Relaxed point defects in AgInBe2Se4 (I-4)

Each is one defect in a periodic cell, named by the atoms that it adds and removes. Nearby atoms may have rearranged, and its site needn't be the most stable one. Unless it was free, the lattice is the bulk crystal's, which may come from another functional.

Li in place of one Be atom (Ag6Be11In6LiSe24, charge +3), relaxed in r2SCAN:
48
Lattice="2.8367 -8.51 -5.4186 2.8367 8.51 -5.4186 8.51 -2.8367 5.4186" pbc="T T T"
In 5.71 -2.864 -8.132
Be 8.472 -0.008 -8.109
In 5.634 2.842 -8.059
Se 4.313 -4.59 -6.755
Se 7.15 -1.213 -6.758
Se 4.272 1.085 -6.686
Be 5.739 -0.083 -5.457
Ag 2.865 -2.885 -5.385
Be 11.363 -0.023 -5.367
Be 5.603 -5.73 -5.295
Ag 8.552 -2.898 -5.335
Se 4.44 4.357 -4.311
Se 6.932 1.272 -4.231
Se 4.587 -1.406 -4.073
Se 4.471 -7.112 -4.003
Se 6.772 -4.282 -4.039
Se 12.525 -4.221 -3.983
Se 10.305 -1.472 -4.049
In 8.511 -5.662 -2.679
Be 5.67 -2.82 -2.703
In 8.536 -0.056 -2.728
In 2.838 0.043 -2.743
Li 5.707 2.859 -2.716
Be 11.365 -2.862 -2.634
Se 9.937 -9.555 -1.371
Se 4.223 -3.901 -1.354
Se 1.37 -1.647 -1.434
Se 7.118 -7.456 -1.318
Se 9.939 -3.966 -1.301
Se 7.109 -1.738 -1.325
Se 9.843 1.803 -1.343
Se 4.134 1.653 -1.204
Se 7.279 4.044 -1.232
Ag 5.654 -5.674 -0.118
Be 2.76 -2.74 -0.081
Ag 11.261 0.031 -0.119
Ag 11.298 -11.325 -0.033
Be 8.52 -2.854 0.028
Ag 5.666 -0.036 -0.017
Be 8.557 2.918 0.164
Se 7.365 -4.277 1.292
Se 3.924 -1.429 1.316
Se 9.611 -1.382 1.298
Se 7.375 1.441 1.33
Se 9.607 -7.107 1.374
Be 8.491 -5.658 2.693
In 5.73 -2.806 2.7
Be 8.525 0.049 2.699
